Relaxed structures from a DFT study of the aqueous equilibrium [Ru(C6H5N3)(H2O)5]³⁺ ⇌ [Ru(C6H5N3)(OH)(H2O)4]²⁺ + H⁺; ligand, in any protonation state: benzotriazole

They can include metastable forms and fragments. Learned potentials proposed many of the starting structures.

A dissolved species (6 C, 15 H, 3 N, 5 O and 1 Ru atoms, charge +3, doublet), relaxed in B3LYP-D4 in a continuum of water:
30
pbc="F F F"
Ru -1.58 -0.539 -0.367
C 1.825 1.761 0.688
C 3.201 1.959 0.886
C 4.009 0.857 0.653
C 3.477 -0.395 0.239
C 2.119 -0.589 0.046
C 1.287 0.522 0.281
N -0.077 0.713 0.194
N -0.381 1.942 0.504
N 0.735 2.576 0.8
H 3.6 2.923 1.201
H 5.089 0.949 0.79
H 4.163 -1.227 0.068
H 1.711 -1.548 -0.273
O -3.196 -1.805 -0.91
O -2.568 -0.1 1.35
O -0.72 -2.152 0.525
O -0.661 -0.971 -2.126
O -2.476 1.041 -1.276
H -1.072 -1.659 -2.681
H -3.882 -1.384 -1.458
H -3.415 0.958 -1.523
H -3.352 -0.642 1.555
H -0.207 -2.025 1.344
H 0.696 3.56 1.07
H -2.348 1.915 -0.859
H -1.284 -2.937 0.647
H 0.304 -1.101 -2.157
H -2.06 0.012 2.175
H -2.938 -2.614 -1.386

A dissolved species (6 C, 15 H, 3 N, 5 O and 1 Ru atoms, charge +3, doublet), relaxed in B3LYP-D4 in a continuum of water:
30
pbc="F F F"
Ru -1.353 -0.861 -0.597
C 2.401 1.017 -0.026
C 3.327 1.781 0.702
C 2.903 2.217 1.947
C 1.611 1.907 2.457
C 0.699 1.151 1.739
C 1.119 0.705 0.472
N 0.505 -0.045 -0.509
N 1.304 -0.199 -1.527
N 2.433 0.424 -1.256
H 4.315 2.015 0.304
H 3.578 2.818 2.56
H 1.334 2.28 3.445
H -0.291 0.913 2.125
O -0.527 -2.613 -1.188
O -1.31 -1.496 1.339
O -2.261 0.863 -0.038
O -3.259 -1.781 -0.763
O -1.455 -0.219 -2.526
H -3.824 -1.41 -1.463
H -3.018 0.802 0.574
H -1.139 -3.322 -1.46
H -2.027 -0.721 -3.137
H -0.448 -1.632 1.773
H -1.871 -2.263 1.558
H 3.191 0.411 -1.942
H -3.793 -1.75 0.051
H 0.219 -2.599 -1.816
H -1.753 1.663 0.184
H -0.608 -0.055 -2.983

A dissolved species (6 C, 15 H, 3 N, 5 O and 1 Ru atoms, charge +3, doublet), relaxed in B3LYP-D4 in a continuum of water:
30
pbc="F F F"
Ru -0.45 1.221 -1.172
C -0.213 -2.153 1.35
C 0.359 -2.94 2.36
C 1.497 -2.419 2.957
C 2.047 -1.168 2.564
C 1.478 -0.391 1.567
C 0.32 -0.907 0.959
N -0.505 -0.445 -0.05
N -1.458 -1.312 -0.287
N -1.299 -2.32 0.534
H -0.069 -3.9 2.648
H 1.991 -2.984 3.75
H 2.948 -0.811 3.067
H 1.902 0.565 1.266
O 0.355 2.328 0.393
O 1.448 0.821 -1.803
O -1.278 0.206 -2.783
O -0.422 2.936 -2.356
O -2.333 1.739 -0.593
H -1.954 -3.104 0.499
H 0.484 3.272 0.189
H -0.144 2.298 1.229
H 1.55 0.234 -2.574
H 2.116 0.56 -1.144
H -1.673 -0.657 -2.553
H -0.67 0.039 -3.526
H -0.81 2.864 -3.246
H 0.435 3.389 -2.454
H -3.075 1.413 -1.134
H -2.577 1.625 0.343

A dissolved species (6 C, 15 H, 3 N, 5 O and 1 Ru atoms, charge +3, doublet), relaxed in B3LYP-D4 in a continuum of water:
30
pbc="F F F"
Ru -0.406 1.226 -1.201
C -0.211 -2.178 1.281
C 0.355 -2.984 2.28
C 1.487 -2.473 2.895
C 2.038 -1.214 2.531
C 1.476 -0.419 1.544
C 0.323 -0.924 0.92
N -0.49 -0.447 -0.091
N -1.438 -1.313 -0.356
N -1.287 -2.332 0.451
H -0.073 -3.952 2.545
H 1.976 -3.053 3.68
H 2.936 -0.866 3.046
H 1.902 0.543 1.264
O 0.412 2.36 0.361
O 1.48 0.752 -1.786
O -1.237 0.186 -2.813
O -0.308 2.883 -2.44
O -2.281 1.775 -0.646
H -1.944 -3.115 0.398
H 0.39 3.321 0.203
H -0.018 2.229 1.225
H 1.603 -0.053 -2.322
H 2.182 0.772 -1.111
H -1.675 -0.644 -2.544
H -0.591 -0.065 -3.498
H -0.097 3.757 -2.067
H -1.033 3.005 -3.079
H -3.035 1.244 -0.964
H -2.434 1.978 0.295

A dissolved species (6 C, 15 H, 3 N, 5 O and 1 Ru atoms, charge +3, doublet), relaxed in B3LYP-D4 in a continuum of water:
30
pbc="F F F"
Ru -0.267 -1.443 -1.25
C -0.31 1.62 1.521
C -0.805 2.544 2.457
C 0.139 3.381 3.026
C 1.528 3.316 2.692
C 2.016 2.41 1.773
C 1.071 1.545 1.178
N 1.229 0.563 0.256
N 0.053 0.054 0.03
N -0.89 0.658 0.767
H -1.863 2.592 2.714
H -0.184 4.122 3.76
H 2.214 4.008 3.185
H 3.073 2.354 1.509
O -0.57 -0.091 -2.733
O -0.567 -2.975 -2.593
O -2.309 -1.398 -0.785
O 1.782 -1.478 -1.643
O 0.058 -2.77 0.25
H -2.889 -1.208 -1.545
H -1.35 -3.541 -2.472
H 2.015 -1.352 -2.581
H -1.428 -0.094 -3.194
H 0.89 -3.278 0.224
H 0.187 -3.556 -2.802
H -1.866 0.363 0.692
H -0.662 -3.377 0.503
H 2.221 -0.754 -1.151
H 0.134 0.005 -3.4
H -2.65 -2.219 -0.386

A dissolved species (6 C, 15 H, 3 N, 5 O and 1 Ru atoms, charge +3, doublet), relaxed in B3LYP-D4 in a continuum of water:
30
pbc="F F F"
Ru 0.698 -0.803 -1.609
C -1.362 0.901 1.544
C -2.426 1.437 2.289
C -2.097 1.898 3.552
C -0.768 1.832 4.074
C 0.279 1.307 3.345
C -0.032 0.833 2.05
N 0.758 0.273 1.1
N 0 0.003 0.078
N -1.27 0.363 0.305
H -3.44 1.485 1.892
H -2.88 2.328 4.18
H -0.586 2.212 5.082
H 1.297 1.255 3.732
O 0.926 1.058 -2.38
O 1.46 -1.651 -3.327
O -1.24 -0.893 -2.4
O 2.608 -0.643 -0.788
O 0.464 -2.652 -0.808
H 1.261 -3.101 -0.471
H 1.825 1.435 -2.385
H 2.404 -1.518 -3.526
H 2.523 -0.338 0.142
H -1.557 -1.795 -2.591
H -1.985 0.211 -0.411
H 0.964 -1.528 -4.156
H 3.105 -1.481 -0.757
H -0.069 -3.304 -1.298
H -1.365 -0.385 -3.222
H 0.506 1.262 -3.236

A dissolved species (6 C, 15 H, 3 N, 5 O and 1 Ru atoms, charge +3, doublet), relaxed in B3LYP-D4 in a continuum of water:
30
pbc="F F F"
Ru 0.847 -0.607 -1.356
C -1.695 -0.082 1.989
C -2.251 0.666 3.04
C -1.815 1.977 3.144
C -0.863 2.53 2.244
C -0.316 1.792 1.208
C -0.756 0.46 1.089
N -0.448 -0.555 0.207
N -1.109 -1.637 0.513
N -1.854 -1.371 1.566
H -2.979 0.233 3.727
H -2.212 2.609 3.941
H -0.555 3.57 2.378
H 0.414 2.213 0.517
O -0.581 -1.531 -2.478
O 2.321 0.312 -0.294
O 1.489 -2.414 -0.702
O 2.168 -0.692 -3.017
O 0.229 1.176 -2.106
H 2.936 -0.096 -2.956
H 2.079 -2.927 -1.284
H 3.237 0.087 -0.541
H 0.908 1.791 -2.44
H -0.397 -1.591 -3.434
H -2.451 -2.104 1.955
H 2.533 -1.575 -3.206
H 0.826 -3.023 -0.325
H -0.471 1.701 -1.68
H 2.274 0.33 0.679
H -1.508 -1.245 -2.378

A dissolved species (6 C, 15 H, 3 N, 5 O and 1 Ru atoms, charge +3, doublet), relaxed in B3LYP-D4 in a continuum of water:
30
pbc="F F F"
Ru 0.267 1.702 -0.254
C -0.894 -2.341 -0.586
C -0.979 -3.67 -0.145
C -0.348 -3.946 1.059
C 0.339 -2.944 1.795
C 0.423 -1.632 1.356
C -0.213 -1.339 0.136
N -0.353 -0.181 -0.604
N -1.058 -0.415 -1.682
N -1.381 -1.685 -1.683
H -1.511 -4.43 -0.718
H -0.379 -4.963 1.457
H 0.816 -3.22 2.738
H 0.952 -0.869 1.925
O -1.468 2.477 -1.053
O 1.127 1.837 -2.108
O 2.092 1.088 0.47
O -0.57 1.652 1.611
O 0.818 3.686 0.14
H -1.941 -2.059 -2.453
H -2.004 1.862 -1.588
H -2.074 2.91 -0.425
H 1.451 1.024 -2.537
H 0.638 2.346 -2.78
H 2.199 1.113 1.438
H 2.441 0.23 0.17
H -0.815 2.517 1.987
H -0.093 1.161 2.305
H 1.631 3.811 0.661
H 0.887 4.277 -0.631

A dissolved species (6 C, 15 H, 3 N, 5 O and 1 Ru atoms, charge +3, doublet), relaxed in B3LYP-D4 in a continuum of water:
30
pbc="F F F"
Ru 0.232 1.683 -0.221
C -0.821 -2.406 -0.617
C -0.884 -3.737 -0.175
C -0.36 -3.981 1.084
C 0.209 -2.948 1.879
C 0.271 -1.635 1.443
C -0.262 -1.374 0.166
N -0.372 -0.225 -0.589
N -0.936 -0.489 -1.735
N -1.21 -1.778 -1.765
H -1.32 -4.523 -0.792
H -0.379 -4.998 1.482
H 0.609 -3.202 2.863
H 0.708 -0.841 2.049
O -1.506 2.385 -1.002
O 1.053 1.7 -2.075
O 1.998 1.059 0.556
O -0.597 1.751 1.629
O 0.81 3.702 0.113
H -1.659 -2.176 -2.592
H -2.28 1.797 -1.07
H -1.816 3.251 -0.677
H 0.617 1.17 -2.768
H 1.281 2.567 -2.459
H 2.383 0.209 0.275
H 2.72 1.71 0.615
H -0.202 2.36 2.28
H -0.881 0.947 2.1
H 1.578 3.823 0.699
H 1.018 4.199 -0.698

A dissolved species (6 C, 15 H, 3 N, 5 O and 1 Ru atoms, charge +3, doublet), relaxed in B3LYP-D4 in a continuum of water:
30
pbc="F F F"
Ru 0.009 1.618 0.659
C -0.817 -2.392 -0.366
C -0.611 -3.586 -1.073
C 0.423 -3.568 -1.996
C 1.223 -2.413 -2.208
C 1.015 -1.232 -1.511
C -0.034 -1.237 -0.576
N -0.531 -0.284 0.294
N -1.519 -0.783 0.995
N -1.699 -2.022 0.612
H -1.229 -4.468 -0.898
H 0.635 -4.468 -2.578
H 2.027 -2.46 -2.945
H 1.63 -0.348 -1.673
O -1.875 2.286 0.25
O 0.549 1.906 -1.32
O 1.94 1.089 1.061
O -0.537 1.431 2.65
O 0.536 3.597 1.067
H -2.436 -2.58 1.049
H -2.381 1.848 -0.458
H -2.477 2.415 1.005
H -0.144 1.713 -1.978
H 0.877 2.801 -1.52
H 2.172 0.9 1.988
H 2.374 0.417 0.505
H 0.199 1.387 3.287
H -1.112 0.665 2.838
H 0.335 3.921 1.963
H 1.458 3.848 0.877

A dissolved species with 12 outer waters (6 C, 39 H, 3 N, 17 O and 1 Ru atoms, charge +3, doublet), relaxed in B3LYP-D4 in a continuum of water:
66
pbc="F F F"
Ru 0.11 -0.02 0.102
C 1.254 -3.854 1.453
C 2.161 -4.79 1.972
C 3.419 -4.301 2.29
C 3.767 -2.936 2.1
C 2.87 -2.011 1.586
C 1.592 -2.497 1.264
N 0.465 -1.896 0.74
N -0.491 -2.776 0.609
N -0.044 -3.935 1.024
H 1.886 -5.836 2.114
H 4.169 -4.982 2.699
H 4.774 -2.61 2.368
H 3.134 -0.966 1.439
O 1.093 0.768 1.755
O 1.902 -0.049 -0.921
O -0.862 -0.754 -1.57
O -0.318 1.887 -0.542
O -1.66 -0.018 1.151
H -0.693 -4.731 0.944
H 1.83 1.362 1.476
H 0.458 1.265 2.342
H 1.78 -0.025 -1.908
H 2.514 0.672 -0.62
H -1.504 -1.51 -1.504
H -0.267 -0.869 -2.35
H -1.079 1.955 -1.192
H 0.41 2.522 -0.812
H -2.479 0.082 0.591
H -1.65 0.65 1.89
O 1.03 -0.302 -3.408
H 0.538 0.475 -3.799
H 1.433 -0.789 -4.142
O -2.411 1.905 -2.148
H -2.945 2.714 -2.141
H -2.954 1.22 -1.689
O 1.372 3.914 -3.87
H 1.056 4.786 -4.159
H 2.185 3.762 -4.379
O -0.431 1.776 -4.218
H 0.127 2.574 -4.087
H -1.137 1.827 -3.541
O -1.471 3.842 1.287
H -1.076 3.235 0.63
H -0.864 4.598 1.323
O -2.488 -4.963 0.045
H -2.512 -5.716 -0.568
H -3.218 -5.131 0.662
O -3.68 -0.015 -0.586
H -4.602 0.086 -0.303
H -3.577 -0.954 -0.865
O -2.846 -2.544 -1.403
H -3.213 -2.846 -2.248
H -2.716 -3.359 -0.863
O 3.057 1.997 0.326
H 2.682 2.742 -0.2
H 3.986 2.209 0.502
O -1.021 1.773 3.003
H -1.229 2.647 2.597
H -1.231 1.822 3.967
O 1.526 3.672 -1.159
H 1.283 4.532 -0.782
H 1.545 3.803 -2.141
O -1.595 1.917 5.676
H -2.304 1.315 5.953
H -0.84 1.678 6.238

A dissolved species (6 C, 14 H, 3 N, 5 O and 1 Ru atoms, charge +2, doublet), relaxed in B3LYP-D4 in a continuum of water:
29
pbc="F F F"
Ru 0.332 -1.72 0.091
C 0.348 2.506 -0.139
C -0.283 3.761 -0.116
C -1.652 3.745 0.099
C -2.374 2.534 0.286
C -1.75 1.297 0.263
C -0.359 1.301 0.046
N 0.575 0.288 -0.042
N 1.758 0.79 -0.261
N 1.64 2.105 -0.32
H 0.278 4.685 -0.261
H -2.197 4.691 0.127
H -3.452 2.586 0.453
H -2.299 0.367 0.407
O -1.354 -1.697 -1.108
O 2.095 -1.853 1.154
O 1.478 -1.953 -1.684
O 0.05 -3.841 0.19
O -0.716 -1.637 1.69
H 2.379 -1.066 1.653
H -0.716 -0.76 2.106
H -0.334 -4.127 1.038
H 1.81 -2.846 -1.877
H -1.436 -0.981 -1.762
H 2.47 2.675 -0.49
H 2.144 -2.606 1.771
H 0.859 -4.369 0.079
H -1.521 -2.532 -1.58
H 2.227 -1.345 -1.813

A dissolved species (6 C, 14 H, 3 N, 5 O and 1 Ru atoms, charge +2, doublet), relaxed in B3LYP-D4 in a continuum of water:
29
pbc="F F F"
Ru -0.454 -1.707 0.041
C 1.329 2.095 -0.506
C 1.3 3.499 -0.551
C 0.076 4.087 -0.271
C -1.078 3.317 0.043
C -1.048 1.933 0.087
C 0.19 1.324 -0.193
N 0.592 0.006 -0.243
N 1.856 -0.064 -0.559
N 2.308 1.168 -0.718
H 2.188 4.082 -0.794
H -0.008 5.176 -0.291
H -2.015 3.838 0.252
H -1.93 1.34 0.324
O -1.824 -1.222 -1.204
O 0.683 -2.553 -1.459
O -1.492 -3.566 0.276
O 0.986 -2.365 1.458
O -1.537 -0.94 1.63
H 1.003 -3.318 1.65
H -1.612 -0.421 -1.712
H -1.103 -0.264 2.18
H 1.573 -2.166 -1.557
H -2.3 -3.61 -0.265
H 3.287 1.314 -0.968
H -1.897 -1.608 2.241
H -1.777 -3.764 1.185
H 1.91 -2.091 1.33
H 0.794 -3.519 -1.407

A dissolved species (6 C, 14 H, 3 N, 5 O and 1 Ru atoms, charge +2, doublet), relaxed in B3LYP-D4 in a continuum of water:
29
pbc="F F F"
Ru -1.316 0.422 1.465
C 1.787 -0.438 -0.937
C 3.108 -0.771 -1.325
C 3.339 -0.921 -2.676
C 2.301 -0.749 -3.65
C 1.009 -0.423 -3.295
C 0.75 -0.266 -1.911
N -0.384 0.042 -1.248
N -0.034 0.052 0.035
N 1.243 -0.226 0.279
H 3.898 -0.903 -0.583
H 4.341 -1.179 -3.026
H 2.552 -0.882 -4.705
H 0.219 -0.292 -4.036
O -0.899 2.419 1.416
O -2.757 0.729 -0.027
O -1.818 -1.552 1.602
O -2.688 0.832 3.009
O 0.225 0.09 2.849
H -0.027 2.698 1.749
H -1.058 2.892 0.578
H -2.296 0.509 -0.871
H -3.53 0.139 0.028
H -2.16 -1.986 0.799
H -1.155 -2.148 1.996
H -2.477 0.496 3.897
H -3.626 0.631 2.846
H 0.42 0.843 3.435
H 1.034 -0.057 2.306

A dissolved species (6 C, 14 H, 3 N, 5 O and 1 Ru atoms, charge +2, doublet), relaxed in B3LYP-D4 in a continuum of water:
29
pbc="F F F"
Ru -1.085 -1.588 0.097
C 1.64 1.31 -0.466
C 2.851 1.928 -0.863
C 2.97 3.278 -0.608
C 1.927 4.029 0.026
C 0.74 3.447 0.419
C 0.596 2.06 0.167
N -0.42 1.21 0.423
N 0.001 0.034 -0.031
N 1.217 0.032 -0.568
H 3.645 1.356 -1.346
H 3.885 3.802 -0.895
H 2.086 5.096 0.199
H -0.055 4.018 0.903
O -1.93 -1.183 -1.716
O -0.251 -2.005 1.913
O -2.26 -3.327 0.224
O 0.46 -2.597 -0.9
O -2.553 -0.463 1.088
H -1.694 -1.775 -2.454
H -2.894 -1.049 -1.739
H 0.338 -2.779 1.967
H -0.855 -2.037 2.677
H -2.936 -3.36 0.923
H -1.804 -4.187 0.231
H 1.176 -1.924 -0.994
H 0.845 -3.342 -0.405
H -2.22 0.464 1.079
H -3.422 -0.447 0.648

A dissolved species (6 C, 14 H, 3 N, 5 O and 1 Ru atoms, charge +2, doublet), relaxed in B3LYP-D4 in a continuum of water:
29
pbc="F F F"
Ru 0.5 -0.249 -1.479
C -0.552 0.039 1.402
C -0.458 1.402 1.727
C -0.869 1.766 3.005
C -1.356 0.817 3.939
C -1.439 -0.533 3.623
C -1.023 -0.912 2.335
N -0.961 -2.154 1.743
N -0.498 -1.999 0.545
N -0.245 -0.692 0.279
H -0.078 2.139 1.022
H -0.813 2.816 3.301
H -1.667 1.16 4.929
H -1.804 -1.274 4.338
O 1.202 -2.222 -1.523
O 2.239 0.369 -0.573
O -1.23 -0.863 -2.408
O 1.331 0.156 -3.374
O -0.229 1.719 -1.455
H 1.048 -2.678 -2.369
H 0.66 -2.696 -0.846
H 2.541 1.273 -0.772
H 3.008 -0.22 -0.68
H -1.628 -0.238 -3.04
H -1.195 -1.731 -2.849
H 1.849 0.974 -3.471
H 1.845 -0.555 -3.796
H 0.439 2.396 -1.245
H -0.617 1.99 -2.306

A dissolved species (6 C, 14 H, 3 N, 5 O and 1 Ru atoms, charge +2, doublet), relaxed in B3LYP-D4 in a continuum of water:
29
pbc="F F F"
Ru 0.588 -0.246 -1.448
C -0.519 0.03 1.419
C -0.496 1.399 1.73
C -0.944 1.756 2.998
C -1.399 0.795 3.936
C -1.412 -0.561 3.633
C -0.959 -0.932 2.356
N -0.831 -2.176 1.778
N -0.357 -2.012 0.586
N -0.158 -0.698 0.31
H -0.147 2.142 1.016
H -0.945 2.811 3.282
H -1.74 1.133 4.917
H -1.753 -1.31 4.35
O 1.299 -2.216 -1.502
O 2.327 0.374 -0.544
O -1.139 -0.864 -2.376
O 1.461 0.168 -3.32
O -0.119 1.731 -1.397
H 1.126 -2.677 -2.342
H 0.773 -2.685 -0.808
H 2.613 1.288 -0.725
H 3.102 -0.201 -0.675
H -1.599 -0.209 -2.931
H -1.076 -1.685 -2.896
H 1.354 -0.496 -4.023
H 1.263 1.034 -3.717
H 0.551 2.405 -1.607
H -0.863 1.9 -2.001

A dissolved species (6 C, 14 H, 3 N, 5 O and 1 Ru atoms, charge +2, doublet), relaxed in B3LYP-D4 in a continuum of water:
29
pbc="F F F"
Ru 0.95 -1.523 0.307
C -0.344 2.512 0.255
C -1.174 3.56 -0.175
C -2.158 3.216 -1.088
C -2.319 1.884 -1.559
C -1.5 0.851 -1.133
C -0.493 1.188 -0.209
N 0.483 0.446 0.424
N 1.185 1.213 1.213
N 0.707 2.442 1.123
H -1.046 4.578 0.193
H -2.835 3.989 -1.459
H -3.114 1.673 -2.277
H -1.626 -0.171 -1.488
O -1.089 -2.126 0.244
O 1.483 -3.596 0.288
O 0.978 -1.549 -1.762
O 2.82 -1.131 0.358
O 0.825 -1.605 2.364
H 1.065 -0.787 2.837
H 1.132 3.187 1.677
H -1.269 -3.044 0.512
H -1.745 -1.571 0.698
H 1.066 -4.122 -0.416
H 2.441 -3.734 0.182
H 0.504 -0.862 -2.262
H 0.746 -2.402 -2.169
H 2.991 -0.191 0.546
H 1.336 -2.324 2.777

A dissolved species (6 C, 14 H, 3 N, 5 O and 1 Ru atoms, charge +2, doublet), relaxed in B3LYP-D4 in a continuum of water:
29
pbc="F F F"
Ru -1.211 -1.229 -0.313
C 1.98 1.549 -0.308
C 2.831 2.474 0.318
C 2.595 2.697 1.665
C 1.556 2.029 2.37
C 0.717 1.116 1.752
C 0.945 0.885 0.382
N 0.327 0.068 -0.543
N 0.907 0.191 -1.705
N 1.889 1.067 -1.582
H 3.626 2.981 -0.23
H 3.225 3.406 2.206
H 1.42 2.244 3.432
H -0.078 0.601 2.289
O -0.306 -2.48 -1.684
O -2.85 -2.584 -0.048
O -2.235 -0.33 -1.946
O -0.391 -2.108 1.174
O -2.278 0.033 0.932
H -3.217 -2.95 -0.871
H -0.303 -3.428 -1.46
H 0.549 -1.883 1.275
H -3.235 -0.145 0.955
H -1.709 -0.087 -2.728
H 0.601 -2.251 -1.958
H -3.017 -0.803 -2.278
H -2.171 0.992 0.799
H -2.623 -3.354 0.502
H 2.457 1.3 -2.398

A dissolved species (6 C, 14 H, 3 N, 5 O and 1 Ru atoms, charge +2, doublet), relaxed in B3LYP-D4 in a continuum of water:
29
pbc="F F F"
Ru -1.325 -1.057 -0.158
C 1.748 1.603 1.016
C 2.71 2.595 0.765
C 2.815 3.014 -0.552
C 2.001 2.472 -1.585
C 1.053 1.493 -1.336
C 0.936 1.061 -0.001
N 0.127 0.126 0.61
N 0.389 0.073 1.886
N 1.349 0.945 2.144
H 3.331 3.004 1.562
H 3.545 3.785 -0.809
H 2.131 2.842 -2.604
H 0.427 1.077 -2.123
O -0.219 -1.536 -1.841
O -0.441 -2.737 0.798
O -2.887 -2.275 -0.975
O -2.105 0.467 -1.012
O -2.425 -0.709 1.558
H -3.075 -1.397 1.787
H -3.701 -2.292 -0.441
H -0.002 -2.589 1.654
H -0.459 -2.381 -2.261
H -2.828 0.184 -1.598
H -1.891 -0.545 2.358
H 0.75 -1.537 -1.745
H -2.643 -3.208 -1.103
H -1.004 -3.523 0.908
H 1.691 1.045 3.1

A dissolved species (6 C, 14 H, 3 N, 5 O and 1 Ru atoms, charge +2, doublet), relaxed in B3LYP-D4 in a continuum of water:
29
pbc="F F F"
Ru 0.47 -0.698 -1.517
C 0.187 0.936 2.383
C -0.469 1.639 3.407
C -1.733 2.115 3.1
C -2.33 1.905 1.826
C -1.681 1.214 0.817
C -0.396 0.723 1.116
N 0.527 0.003 0.386
N 1.59 -0.223 1.107
N 1.404 0.326 2.295
H -0.004 1.795 4.381
H -2.293 2.669 3.857
H -3.329 2.305 1.643
H -2.133 1.058 -0.162
O -0.29 0.957 -2.109
O -1.359 -1.626 -1.278
O 0.408 -1.457 -3.515
O 2.383 0.058 -1.766
O 1.382 -2.508 -0.869
H -0.662 0.87 -3.003
H -1.838 -1.799 -2.109
H 1.601 -2.587 0.076
H 0.981 -2.228 -3.663
H 0.945 -3.338 -1.125
H 2.935 0.063 -0.961
H 0.66 -0.811 -4.198
H -2.002 -1.238 -0.66
H 2.136 0.248 3.003
H 2.911 -0.37 -2.463

A dissolved species (6 C, 14 H, 3 N, 5 O and 1 Ru atoms, charge +2, doublet), relaxed in B3LYP-D4 in a continuum of water:
29
pbc="F F F"
Ru -0.78 0.475 1.493
C 1.172 0.087 -2.243
C 1.55 -0.633 -3.388
C 1.128 -1.952 -3.44
C 0.358 -2.54 -2.398
C -0.014 -1.829 -1.269
C 0.411 -0.489 -1.205
N 0.233 0.502 -0.262
N 0.816 1.601 -0.654
N 1.378 1.371 -1.828
H 2.14 -0.175 -4.183
H 1.391 -2.562 -4.307
H 0.052 -3.584 -2.497
H -0.607 -2.275 -0.471
O -0.108 -1.413 2.006
O -2.37 -0.243 0.706
O -1.388 2.406 1.081
O 0.915 1.258 2.501
O -1.842 0.431 3.35
H 1.478 1.896 2.028
H -1.705 1.212 3.914
H -2.347 -0.25 -0.265
H 0.763 -1.686 1.669
H -1.585 2.963 1.855
H -2.806 0.361 3.232
H 0.765 1.624 3.389
H -0.109 -1.588 2.964
H 1.888 2.122 -2.295
H -0.775 2.911 0.515

A dissolved species (6 C, 14 H, 3 N, 5 O and 1 Ru atoms, charge +2, doublet), relaxed in B3LYP-D4 in a continuum of water:
29
pbc="F F F"
Ru 0.761 -0.121 1.598
C -0.237 0.16 -2.515
C -1.122 0.376 -3.583
C -2.431 0.671 -3.234
C -2.85 0.749 -1.877
C -1.975 0.536 -0.825
C -0.643 0.233 -1.166
N 0.48 -0.034 -0.41
N 1.501 -0.253 -1.192
N 1.092 -0.142 -2.444
H -0.792 0.316 -4.62
H -3.165 0.849 -4.022
H -3.894 0.988 -1.664
H -2.294 0.605 0.215
O 1.889 -1.901 1.321
O 1.159 -0.195 3.699
O 2.499 0.962 1.315
O -0.227 1.474 1.973
O -0.859 -1.358 1.929
H 1.76 -0.283 -3.203
H 2.456 -2.182 2.059
H 2.433 -1.954 0.516
H 0.692 0.504 4.19
H 0.907 -1.029 4.132
H 3.178 0.841 2.002
H 2.94 0.825 0.455
H -0.418 2.007 1.184
H -1.214 -1.335 2.836
H -1.625 -1.309 1.331

A dissolved species (6 C, 14 H, 3 N, 5 O and 1 Ru atoms, charge +2, doublet), relaxed in B3LYP-D4 in a continuum of water:
29
pbc="F F F"
Ru 0.791 -0.102 1.603
C -0.177 0.218 -2.512
C -1.059 0.441 -3.582
C -2.376 0.701 -3.237
C -2.807 0.741 -1.882
C -1.936 0.521 -0.828
C -0.595 0.252 -1.165
N 0.528 -0.009 -0.407
N 1.56 -0.187 -1.185
N 1.158 -0.056 -2.437
H -0.72 0.411 -4.618
H -3.108 0.883 -4.026
H -3.857 0.954 -1.671
H -2.264 0.558 0.211
O 1.946 -1.874 1.383
O 1.17 -0.163 3.709
O 2.541 0.962 1.326
O -0.192 1.502 1.948
O -0.839 -1.326 1.943
H 1.833 -0.166 -3.195
H 1.959 -2.315 0.516
H 1.811 -2.571 2.047
H 0.692 0.533 4.194
H 0.927 -0.998 4.144
H 3.213 0.84 2.02
H 2.983 0.805 0.471
H -0.359 2.03 1.149
H -1.277 -1.201 2.804
H -1.545 -1.385 1.277

A dissolved species with 12 outer waters (6 C, 38 H, 3 N, 17 O and 1 Ru atoms, charge +2, doublet), relaxed in B3LYP-D4 in a continuum of water:
65
pbc="F F F"
Ru -1.096 -0.835 0.018
C -1.667 3.359 -0.001
C -2.471 4.512 0.025
C -3.837 4.299 0.117
C -4.393 2.991 0.178
C -3.6 1.855 0.154
C -2.21 2.06 0.068
N -1.138 1.193 0.013
N -0.03 1.869 -0.093
N -0.321 3.157 -0.1
H -2.038 5.511 -0.027
H -4.511 5.158 0.139
H -5.478 2.885 0.244
H -4.023 0.853 0.198
O -2.544 -0.914 -1.452
O 0.441 -0.84 1.394
O 0.279 -0.714 -1.574
O -1.074 -2.978 -0.019
O -2.435 -0.967 1.43
H 0.714 0.025 1.838
H -2.491 -0.169 1.978
H -1.46 -3.353 0.806
H 0.42 -1.553 -2.092
H -2.39 -0.189 -2.116
H 0.477 3.835 -0.145
H 0.329 -1.523 2.131
H -0.181 -3.393 -0.129
H -2.494 -1.765 -1.985
H 1.171 -0.303 -1.416
O 2.034 4.566 -0.051
H 2.539 3.753 0.208
H 2.394 4.828 -0.912
O -2.27 -3.095 -2.93
H -1.288 -3.153 -3.003
H -2.587 -2.961 -3.836
O 1.3 1.337 2.582
H 1.763 1.096 3.398
H 2.003 1.685 1.974
O -2.24 -3.376 2.423
H -2.501 -2.441 2.182
H -3.039 -3.843 2.708
O 3.141 2.217 0.763
H 4.083 2.21 1.055
H 3.068 1.538 0.053
O 1.371 -4.031 -0.514
H 1.622 -4.921 -0.223
H 2.026 -3.402 -0.121
O 2.824 -1.964 0.488
H 2.022 -1.549 0.884
H 3.453 -2.072 1.218
O -1.557 0.947 -3.122
H -0.703 0.552 -2.861
H -1.636 0.775 -4.073
O 2.784 0.209 -1.134
H 3.346 0.213 -1.924
H 3.039 -0.595 -0.621
O 0.214 -2.624 3.306
H -0.66 -3.046 3.129
H 0.87 -3.325 3.171
O 0.5 -3.037 -2.87
H 0.914 -3.562 -2.144
H 1.082 -3.119 -3.641
O 5.753 2.305 1.652
H 6.415 2.242 0.945
H 5.976 1.58 2.257
